Relaxed structures: P-3m1 Nd2O2Se(01-11) on Fd-3m Si(100)

2 cells of Nd2O2Se(01-11) on 4 of Si(100), with [2-1-10] along [011]; the film is strained by −1.9% and −3.8% in the plane and +2.2% along its normal. The learned potential PET-MAD placed the film on the substrate, for up to three pairs of terminations. DFT then relaxed up to 6 Å on each side of the interface, with the rest of the substrate held and the rest of the film rigid, and the same atoms of each slab alone.

The interface (8 H, 24 Nd, 24 O, 12 Se and 68 Si atoms), relaxed in r2SCAN+rVV10:
136
Lattice="3.8403 0 0 0 15.3612 0 0 0 56" pbc="T T F"
H 1.923 1.659 6.627
H 1.923 5.5 6.627
H 1.923 9.34 6.627
H 1.923 13.18 6.627
H 1.915 3.691 7.777
H 1.915 7.531 7.777
H 1.915 11.371 7.777
H 1.915 15.211 7.777
Si 1.92 2.223 8
Si 1.92 6.063 8
Si 1.92 9.904 8
Si 1.92 13.744 8
Si 3.839 1.895 9.292
Si 3.839 5.736 9.292
Si 3.839 9.576 9.292
Si 3.839 13.416 9.292
Si 0 3.818 10.648
Si 0 7.658 10.648
Si 0 11.498 10.648
Si 0 15.339 10.648
Si 1.92 0.002 12.004
Si 1.92 3.842 12.004
Si 1.92 7.683 12.004
Si 1.92 11.523 12.004
Si 1.92 1.92 13.359
Si 1.92 5.76 13.359
Si 1.92 9.601 13.359
Si 1.92 13.441 13.359
Si 0 1.92 14.716
Si 0 5.76 14.716
Si 0 9.601 14.716
Si 0 13.441 14.716
Si 0 0 16.074
Si 0 3.84 16.074
Si 0 7.681 16.074
Si 0 11.521 16.074
Si 1.92 0 17.432
Si 1.92 3.84 17.432
Si 1.92 7.681 17.432
Si 1.92 11.521 17.432
Si 1.92 1.92 18.79
Si 1.92 5.76 18.79
Si 1.92 9.601 18.79
Si 1.92 13.441 18.79
Si 0 1.92 20.147
Si 0 5.76 20.147
Si 0 9.601 20.147
Si 0 13.441 20.147
Si 0 0 21.505
Si 0 3.84 21.505
Si 0 7.681 21.505
Si 0 11.521 21.505
Si 1.92 0 22.863
Si 1.92 3.84 22.863
Si 1.92 7.681 22.863
Si 1.92 11.521 22.863
Si 1.92 1.92 24.221
Si 1.92 5.76 24.221
Si 1.92 9.601 24.221
Si 1.92 13.441 24.221
Si 0.001 1.964 25.583
Si 3.827 5.714 25.587
Si 3.839 9.647 25.584
Si 0.013 13.395 25.587
Si 3.773 7.677 26.84
Si 0.068 15.357 26.841
Si 3.729 3.841 27.057
Si 0.112 11.523 27.058
Si 1.998 0.06 28.191
Si 1.843 7.74 28.191
Si 1.781 3.783 28.515
Si 2.059 11.462 28.515
Si 1.237 5.903 29.503
Si 2.596 13.584 29.504
Si 1.808 1.773 29.737
Si 2.033 9.451 29.737
O 1.07 6.322 31.155
O 2.762 14.003 31.156
Nd 2.954 5.358 32.26
Nd 0.877 13.038 32.261
Nd 2.876 0.94 32.389
Nd 0.955 8.621 32.387
Se 0.995 3.222 32.516
Se 2.836 10.902 32.516
O 2.874 7.488 33.192
O 0.957 15.168 33.193
O 2.892 5.032 34.584
O 0.938 12.712 34.584
Nd 0.97 3.957 35.421
Nd 2.86 11.637 35.421
Se 2.88 1.674 35.481
Se 0.95 9.354 35.481
Nd 2.879 7.112 35.621
Nd 0.952 14.793 35.622
O 0.961 6.067 36.48
O 2.869 13.747 36.48
O 0.953 3.484 37.745
O 2.873 11.165 37.745
Nd 2.874 2.392 38.58
Nd 0.954 10.072 38.58
Se 0.955 0.163 38.691
Se 2.875 7.843 38.691
Nd 0.957 5.612 38.805
Nd 2.878 13.292 38.805
O 2.877 4.52 39.642
O 0.957 12.2 39.642
O 2.873 1.987 40.912
O 0.953 9.668 40.912
Nd 0.954 0.895 41.748
Nd 2.874 8.575 41.748
Se 0.955 6.346 41.858
Se 2.875 14.027 41.858
Nd 2.878 4.114 41.973
Nd 0.957 11.795 41.973
O 0.957 3.022 42.809
O 2.877 10.703 42.809
O 0.953 0.49 44.08
O 2.873 8.17 44.08
Nd 0.952 7.085 44.934
Nd 2.872 14.765 44.934
Se 2.873 4.816 45.085
Se 0.953 12.497 45.085
Nd 0.954 2.559 45.229
Nd 2.874 10.24 45.229
O 2.877 1.496 46.098
O 0.956 9.176 46.098
O 0.953 6.592 47.244
O 2.873 14.272 47.244
Nd 2.871 5.536 48.091
Nd 0.951 13.217 48.091
Nd 2.874 0.98 48.502
Nd 0.954 8.661 48.502
Se 0.953 3.326 48.628
Se 2.873 11.006 48.628
O 2.875 7.554 49.143
O 0.955 15.235 49.143

The strained slab of P-3m1 Nd2O2Se(01-11) alone (24 Nd, 24 O and 12 Se atoms), relaxed in r2SCAN+rVV10:
60
Lattice="3.8403 0 0 0 15.3612 0 0 0 32" pbc="T T F"
O 0.953 6.531 7.287
O 2.873 14.211 7.287
Se 0.953 3.093 7.869
Nd 2.873 5.459 7.946
Se 2.873 10.773 7.869
Nd 0.953 13.139 7.946
Nd 2.873 0.859 8.338
Nd 0.953 8.54 8.338
O 2.874 7.505 9.148
O 0.953 15.185 9.148
O 2.874 4.913 10.272
O 0.954 12.593 10.272
Nd 0.953 3.851 11.095
Nd 2.873 11.531 11.095
Se 2.874 1.586 11.278
Se 0.953 9.266 11.278
Nd 2.874 6.987 11.411
Nd 0.954 14.668 11.411
O 0.954 5.926 12.21
O 2.874 13.607 12.21
O 0.952 3.392 13.478
O 2.872 11.073 13.478
Nd 2.873 2.3 14.314
Nd 0.953 9.98 14.314
Se 0.953 0.07 14.424
Se 2.873 7.751 14.424
Nd 0.956 5.519 14.539
Nd 2.876 13.2 14.539
O 2.876 4.427 15.375
O 0.956 12.108 15.375
O 2.872 1.895 16.646
O 0.952 9.575 16.646
Nd 0.953 0.802 17.482
Nd 2.873 8.483 17.482
Se 0.953 6.254 17.592
Se 2.873 13.934 17.592
Nd 2.876 4.022 17.707
Nd 0.956 11.703 17.707
O 0.956 2.93 18.543
O 2.876 10.611 18.543
O 0.952 0.398 19.814
O 2.872 8.078 19.814
Nd 0.951 6.992 20.668
Nd 2.871 14.673 20.668
Se 2.872 4.724 20.819
Se 0.952 12.405 20.819
Nd 0.953 2.467 20.962
Nd 2.873 10.148 20.962
O 2.875 1.403 21.832
O 0.955 9.084 21.832
O 0.952 6.499 22.978
O 2.872 14.18 22.978
Nd 2.87 5.444 23.825
Nd 0.95 13.125 23.825
Nd 2.873 0.888 24.236
Nd 0.953 8.569 24.236
Se 0.951 3.233 24.361
Se 2.872 10.914 24.361
O 2.874 7.462 24.877
O 0.954 15.143 24.877
